Relaxed surfaces of Nd2S3 (Pnma)

Miller indices refer to the conventional cell with roughly a = 11.0 Å, b = 4.0 Å, c = 10.8 Å. A slab's termination, or an adsorbate's site, needn't be the most stable one. Unless it was free, the lattice is the bulk crystal's, which may come from another functional.

A (100) slab (8 Nd and 12 S atoms), relaxed in r2SCAN+rVV10:
20
Lattice="3.9753 0 0 0 10.49 0 0 0 25.9763" pbc="T T F"
S 2.981 8.596 7.561
Nd 0.994 10.194 8.287
S 0.994 5.675 8.797
S 2.981 1.553 9.349
Nd 2.981 7.048 10.074
Nd 0.994 3.374 10.225
S 0.994 9.128 10.767
S 2.981 4.681 11.66
Nd 2.981 0.078 12.318
S 0.994 2.119 12.765
S 2.981 7.364 13.211
Nd 0.994 5.323 13.658
S 0.994 9.926 14.316
S 2.981 3.883 15.209
Nd 2.981 8.619 15.751
Nd 0.994 1.803 15.902
S 0.994 6.798 16.627
S 2.981 0.43 17.179
Nd 2.981 4.95 17.689
S 0.994 3.351 18.416

A (013) slab (32 Nd and 48 S atoms), relaxed in r2SCAN+rVV10:
80
Lattice="10.8893 0 0 0 15.8829 0 0 0 24.6351" pbc="T T F"
S 8.17 7.64 7.625
S 8.163 15.581 7.625
S 1.163 2.038 7.929
Nd 5.347 7.431 7.898
S 4.281 9.98 7.929
Nd 0.098 15.372 7.898
Nd 7.385 2.286 8.017
S 5.789 4.642 7.966
Nd 8.948 10.228 8.017
S 10.545 12.584 7.966
S 9.336 4.275 8.457
S 2.817 6.439 8.537
S 6.998 12.217 8.457
S 2.627 14.38 8.537
S 4.912 1.332 8.717
Nd 10.832 6.553 8.724
S 0.533 9.273 8.717
Nd 5.502 14.495 8.724
Nd 3.28 3.641 9.043
Nd 2.165 11.583 9.043
Nd 10.716 2.544 10.314
Nd 5.618 10.485 10.314
Nd 7.42 5.219 10.374
Nd 8.914 13.161 10.374
S 5.884 7.633 10.611
S 10.45 15.575 10.611
S 7.903 2.364 10.72
S 1.214 4.924 10.725
S 8.431 10.306 10.72
S 4.231 12.865 10.725
S 9.513 7.111 11.134
S 6.821 15.053 11.134
S 2.434 1.669 11.349
S 3.01 9.61 11.349
S 4.868 4.325 11.39
S 0.576 12.266 11.39
Nd 5.269 1.53 11.522
Nd 0.175 9.471 11.522
Nd 3.32 6.713 11.581
Nd 2.125 14.654 11.581
Nd 8.765 0.27 13.054
Nd 10.714 5.453 13.113
Nd 7.569 8.212 13.054
Nd 5.62 13.395 13.113
S 10.313 2.658 13.245
S 6.021 10.6 13.245
S 7.879 5.314 13.286
S 8.455 13.256 13.286
S 1.376 7.813 13.501
S 4.068 15.755 13.501
S 6.658 2.059 13.91
S 2.459 4.619 13.915
S 9.676 10.001 13.91
S 2.986 12.56 13.915
S 5.005 7.291 14.025
S 0.44 15.233 14.025
Nd 1.975 1.764 14.261
Nd 5.271 4.439 14.321
Nd 3.47 9.705 14.261
Nd 0.173 12.381 14.321
Nd 8.725 3.342 15.592
Nd 7.609 11.283 15.592
Nd 5.387 0.43 15.911
S 10.357 5.651 15.918
Nd 0.058 8.371 15.911
S 5.977 13.593 15.918
S 8.262 0.544 16.098
S 8.072 8.486 16.098
S 3.891 2.708 16.178
S 1.554 10.649 16.178
Nd 1.941 4.697 16.618
Nd 3.504 12.638 16.618
S 0.344 2.341 16.669
S 6.608 4.945 16.706
Nd 5.542 7.494 16.737
S 5.1 10.282 16.669
S 9.726 12.886 16.706
Nd 10.792 15.435 16.737
S 2.719 7.285 17.011
S 2.726 15.226 17.011

A (101) slab (16 Nd and 24 S atoms), relaxed in r2SCAN+rVV10:
40
Lattice="3.9753 0 0 0 15.1201 0 0 0 30.216" pbc="T T F"
S 0.994 0.514 7.646
S 2.981 12.184 8.049
S 0.994 4.196 8.602
Nd 2.981 2.012 8.89
Nd 2.981 9.907 9.348
S 0.994 7.816 9.437
Nd 0.994 13.536 9.494
Nd 2.981 5.707 9.809
S 0.994 1.039 10.785
S 0.994 10.872 10.989
S 2.981 13.475 11.702
S 2.981 3.705 11.786
S 2.981 6.758 12.454
Nd 2.981 0.982 12.731
Nd 0.994 8.68 12.728
Nd 0.994 4.832 13.608
Nd 0.994 12.492 13.594
S 2.981 10.343 13.849
S 0.994 2.075 14.51
S 2.981 14.22 14.888
S 0.994 7.613 15.328
S 2.981 4.638 15.706
S 0.994 11.49 16.367
Nd 2.981 1.881 16.608
Nd 2.981 9.341 16.622
Nd 0.994 5.731 17.485
Nd 2.981 13.153 17.488
S 0.994 15.076 17.762
S 0.994 3.008 18.43
S 0.994 8.358 18.514
S 2.981 10.961 19.227
S 2.981 5.674 19.431
Nd 0.994 1.006 20.407
Nd 2.981 8.297 20.722
S 2.981 14.017 20.779
Nd 0.994 11.926 20.868
Nd 0.994 4.701 21.326
S 2.981 2.517 21.614
S 0.994 9.649 22.167
S 2.981 6.199 22.57

A (301) slab (24 Nd and 36 S atoms), relaxed in r2SCAN+rVV10 with the first 22 atoms held:
60
Lattice="3.9753 0 0 0 33.3007 0 0 0 25.8969" pbc="T T F"
S 2.981 9.538 11.19
S 0.994 6.728 11.276
S 0.994 29.622 11.513
S 2.981 16.856 11.6
S 0.994 14.07 11.893
S 0.994 25.861 12.136
Nd 0.994 11.27 12.209
Nd 2.981 27.852 12.405
Nd 0.994 2.131 12.69
Nd 0.994 18.688 12.658
S 0.994 21.954 12.906
S 2.981 4.225 12.991
Nd 2.981 7.491 13.239
Nd 2.981 24.048 13.207
Nd 0.994 31.628 13.492
Nd 2.981 14.909 13.688
S 2.981 0.318 13.761
S 2.981 12.109 14.004
S 0.994 9.323 14.297
S 2.981 29.858 14.384
S 2.981 19.451 14.62
S 0.994 16.641 14.707
S 2.981 32.778 7.848
S 0.994 19.639 8.018
S 2.981 7.393 8.132
S 0.994 3.97 8.234
S 0.994 15.798 8.554
Nd 0.994 1.318 8.758
Nd 2.981 17.894 8.936
Nd 0.994 8.861 9.239
S 0.994 11.934 9.355
Nd 0.994 25.772 9.432
S 2.981 27.694 9.363
S 2.981 23.736 9.644
Nd 2.981 14.05 9.736
Nd 2.981 5.119 9.803
Nd 2.981 31.036 9.854
Nd 0.994 21.538 9.979
S 2.981 2.155 10.608
S 2.981 19.935 10.935
S 0.994 32.701 10.942
S 0.994 6.244 14.961
S 2.981 26.779 14.955
S 0.994 24.024 15.289
Nd 2.981 4.641 15.918
Nd 0.994 28.444 16.043
Nd 0.994 21.06 16.094
Nd 0.994 12.129 16.161
S 0.994 2.443 16.252
Nd 2.981 0.407 16.465
S 2.981 14.245 16.541
S 0.994 31.786 16.534
Nd 2.981 17.318 16.658
Nd 0.994 8.286 16.961
Nd 2.981 24.861 17.139
S 2.981 10.381 17.343
S 2.981 22.209 17.663
S 0.994 18.786 17.765
S 2.981 6.54 17.879
S 0.994 26.702 18.049

A (013) slab (48 Nd and 72 S atoms), relaxed in r2SCAN+rVV10 with the first 40 atoms held:
120
Lattice="10.8893 0 0 0 15.8829 0 0 0 29.8861" pbc="T T F"
Nd 8.784 0.234 13.011
Nd 7.55 8.176 13.011
Nd 10.786 5.42 13.134
Nd 5.548 13.362 13.134
S 10.389 2.627 13.3
S 7.95 5.311 13.258
S 5.945 10.569 13.3
S 8.384 13.253 13.258
S 1.318 7.825 13.41
S 4.127 15.766 13.41
S 6.763 2.143 13.85
S 9.571 10.085 13.85
S 2.506 4.657 14.003
S 4.944 7.341 13.96
S 2.939 12.598 14.003
S 0.5 15.282 13.96
Nd 5.341 4.547 14.127
Nd 0.104 12.489 14.127
Nd 2.105 1.792 14.25
Nd 3.339 9.734 14.25
Nd 8.784 3.219 15.637
Nd 7.55 11.161 15.637
Nd 5.548 0.464 15.76
Nd 10.786 8.405 15.76
S 8.384 0.355 15.884
S 10.389 5.612 15.926
S 7.95 8.296 15.884
S 5.945 13.554 15.926
S 4.127 2.868 16.036
S 1.318 10.809 16.036
S 6.763 5.128 16.476
S 9.571 13.07 16.476
S 0.5 2.384 16.586
S 2.506 7.641 16.628
S 4.944 10.326 16.586
S 2.939 15.583 16.628
Nd 5.341 7.532 16.752
Nd 0.104 15.474 16.752
Nd 2.105 4.777 16.875
Nd 3.339 12.718 16.875
S 8.173 7.622 7.608
S 8.161 15.564 7.608
S 1.17 2.032 7.915
S 5.812 4.638 7.925
Nd 5.344 7.426 7.858
S 4.275 9.973 7.915
S 10.522 12.58 7.925
Nd 0.101 15.367 7.858
Nd 7.414 2.282 7.98
Nd 8.92 10.223 7.98
S 9.37 4.264 8.424
S 6.964 12.206 8.424
S 2.812 6.427 8.464
S 2.632 14.368 8.464
S 4.933 1.338 8.683
Nd 10.846 6.55 8.699
S 0.512 9.279 8.683
Nd 5.488 14.491 8.699
Nd 3.289 3.643 8.998
Nd 2.155 11.584 8.998
Nd 10.747 2.542 10.317
Nd 7.453 5.234 10.315
Nd 5.587 10.483 10.317
Nd 8.881 13.175 10.315
S 5.876 7.632 10.558
S 10.458 15.574 10.558
S 7.939 2.369 10.682
S 1.245 4.923 10.712
S 8.395 10.31 10.682
S 4.2 12.865 10.712
S 9.536 7.087 11.115
S 6.798 15.028 11.115
S 2.476 1.692 11.319
S 4.885 4.347 11.321
S 2.969 9.634 11.319
S 0.559 12.288 11.321
Nd 5.322 1.54 11.475
Nd 3.309 6.754 11.548
Nd 0.123 9.482 11.475
Nd 2.135 14.695 11.548
Nd 8.754 6.199 18.338
Nd 7.58 14.141 18.338
Nd 5.567 3.471 18.411
Nd 10.767 11.412 18.411
S 6.004 0.665 18.565
S 8.414 3.319 18.567
S 10.33 8.606 18.565
S 7.92 11.26 18.567
S 4.092 5.866 18.772
S 1.353 13.808 18.772
S 9.644 0.088 19.174
S 2.951 2.643 19.205
S 6.69 8.03 19.174
S 2.494 10.584 19.205
S 0.431 5.321 19.328
S 5.014 13.262 19.328
Nd 0.142 2.47 19.569
Nd 2.008 7.719 19.571
Nd 5.303 10.411 19.569
Nd 3.436 15.66 19.571
Nd 7.6 1.368 20.888
Nd 8.734 9.31 20.888
S 5.957 3.674 21.203
Nd 5.401 6.403 21.187
S 10.377 11.615 21.203
Nd 0.044 14.345 21.187
S 8.257 6.526 21.422
S 8.077 14.468 21.422
S 1.519 0.747 21.462
S 3.925 8.688 21.462
Nd 3.475 2.729 21.906
Nd 1.97 10.671 21.906
S 5.077 0.373 21.961
S 9.719 2.98 21.971
Nd 10.788 5.527 22.028
S 0.367 8.315 21.961
S 6.615 10.921 21.971
Nd 5.546 13.469 22.028
S 2.728 5.331 22.278
S 2.717 13.272 22.278
